Relaxed structures from a DFT study of Cl at the Σ3 (111)[1-10] symmetric tilt grain boundary in fcc Cu

They can include metastable forms and reference structures, such as a clean host or a free molecule. Learned potentials proposed many of the starting structures, and made any amorphous part.

A slab (ClCu143), relaxed in r2SCAN with the first 12 atoms held:
144
Lattice="7.5851 -4.3793 0 7.5851 4.3793 0 0 0 35.64" pbc="T T F"
Cu 5.057 -2.19 18.85
Cu 7.586 -2.19 18.85
Cu 10.114 -2.19 18.85
Cu 1.265 0 18.85
Cu 3.793 0 18.85
Cu 6.322 0 18.85
Cu 8.85 0 18.85
Cu 11.378 0 18.85
Cu 13.907 0 18.85
Cu 5.057 2.189 18.85
Cu 7.586 2.189 18.85
Cu 10.114 2.189 18.85
Cl 2.524 0.733 4.598
Cu 10.112 -2.144 6.428
Cu 1.223 -0.022 6.427
Cu 3.829 -0.021 6.427
Cu 5.063 -2.2 6.499
Cu 7.554 -2.172 6.507
Cu 6.333 0 6.499
Cu 8.842 0.013 6.498
Cu 11.382 0.014 6.498
Cu 13.89 -0.001 6.498
Cu 5.084 2.207 6.506
Cu 7.575 2.179 6.499
Cu 10.112 2.157 6.506
Cu 7.597 -3.655 8.51
Cu 6.323 -1.461 8.543
Cu 8.86 -1.468 8.51
Cu 11.362 -1.467 8.51
Cu 3.789 -1.443 8.51
Cu 2.526 0.731 8.495
Cu 5.04 0.724 8.51
Cu 7.583 0.731 8.545
Cu 10.111 0.735 8.541
Cu 12.639 0.731 8.545
Cu 6.315 2.918 8.541
Cu 8.848 2.936 8.51
Cu 6.328 -2.925 10.583
Cu 8.854 -2.922 10.58
Cu 2.529 -0.727 10.581
Cu 5.059 -0.731 10.586
Cu 7.593 -0.734 10.583
Cu 10.114 -0.729 10.586
Cu 12.636 -0.735 10.584
Cu 3.79 1.457 10.581
Cu 6.315 1.455 10.584
Cu 8.85 1.467 10.584
Cu 11.378 1.467 10.584
Cu 7.585 3.648 10.586
Cu 5.059 -2.191 12.648
Cu 7.585 -2.19 12.65
Cu 10.113 -2.19 12.649
Cu 1.264 0 12.649
Cu 3.792 0 12.65
Cu 6.323 -0.001 12.648
Cu 8.849 0.002 12.648
Cu 11.378 0.003 12.648
Cu 13.904 -0.001 12.648
Cu 5.056 2.189 12.65
Cu 7.582 2.188 12.648
Cu 10.114 2.191 12.65
Cu 7.582 -3.649 14.715
Cu 3.791 -1.46 14.715
Cu 6.319 -1.459 14.715
Cu 8.848 -1.458 14.715
Cu 11.376 -1.458 14.714
Cu 2.527 0.731 14.716
Cu 5.056 0.731 14.715
Cu 7.584 0.731 14.717
Cu 10.112 0.731 14.714
Cu 12.64 0.73 14.717
Cu 6.319 2.92 14.714
Cu 8.847 2.92 14.714
Cu 6.319 -2.918 16.78
Cu 8.847 -2.918 16.779
Cu 2.527 -0.73 16.78
Cu 5.056 -0.729 16.78
Cu 7.583 -0.729 16.78
Cu 10.112 -0.729 16.78
Cu 12.641 -0.73 16.781
Cu 3.792 1.461 16.78
Cu 6.32 1.461 16.781
Cu 8.849 1.46 16.78
Cu 11.376 1.46 16.78
Cu 7.584 3.65 16.78
Cu 6.322 -2.921 20.92
Cu 8.851 -2.92 20.922
Cu 2.53 -0.73 20.922
Cu 5.058 -0.73 20.92
Cu 7.588 -0.73 20.92
Cu 10.115 -0.73 20.921
Cu 12.642 -0.73 20.92
Cu 3.793 1.459 20.922
Cu 6.322 1.459 20.92
Cu 8.85 1.461 20.92
Cu 11.38 1.46 20.92
Cu 7.587 3.649 20.921
Cu 7.588 -3.651 22.986
Cu 3.796 -1.458 22.987
Cu 6.326 -1.462 22.981
Cu 8.853 -1.461 22.986
Cu 11.378 -1.46 22.987
Cu 2.53 0.729 22.992
Cu 5.058 0.727 22.987
Cu 7.587 0.729 22.983
Cu 10.115 0.732 22.981
Cu 12.644 0.73 22.983
Cu 6.32 2.918 22.981
Cu 8.851 2.921 22.987
Cu 5.061 -2.188 25.046
Cu 7.592 -2.193 25.049
Cu 6.322 -0.003 25.046
Cu 8.853 0.004 25.045
Cu 11.374 0.003 25.046
Cu 13.905 -0.004 25.045
Cu 5.05 2.186 25.049
Cu 7.582 2.192 25.045
Cu 10.114 2.198 25.049
Cu 10.114 -2.191 25.06
Cu 1.266 0.002 25.06
Cu 3.79 0.002 25.06
Cu 6.323 -2.917 27.095
Cu 8.868 -2.929 27.143
Cu 2.527 -0.705 27.145
Cu 5.047 -0.723 27.106
Cu 7.585 -0.731 27.095
Cu 10.113 -0.738 27.106
Cu 12.641 -0.731 27.095
Cu 3.771 1.45 27.145
Cu 6.317 1.462 27.095
Cu 8.851 1.463 27.095
Cu 11.375 1.463 27.095
Cu 7.593 3.656 27.106
Cu 7.562 -3.651 29.116
Cu 3.808 -1.481 29.117
Cu 6.325 -1.461 29.144
Cu 8.841 -1.438 29.117
Cu 11.391 -1.437 29.117
Cu 5.083 0.729 29.117
Cu 10.115 0.733 29.145
Cu 6.32 2.918 29.145
Cu 8.837 2.898 29.117
Cu 7.587 0.73 29.151
Cu 12.644 0.73 29.151
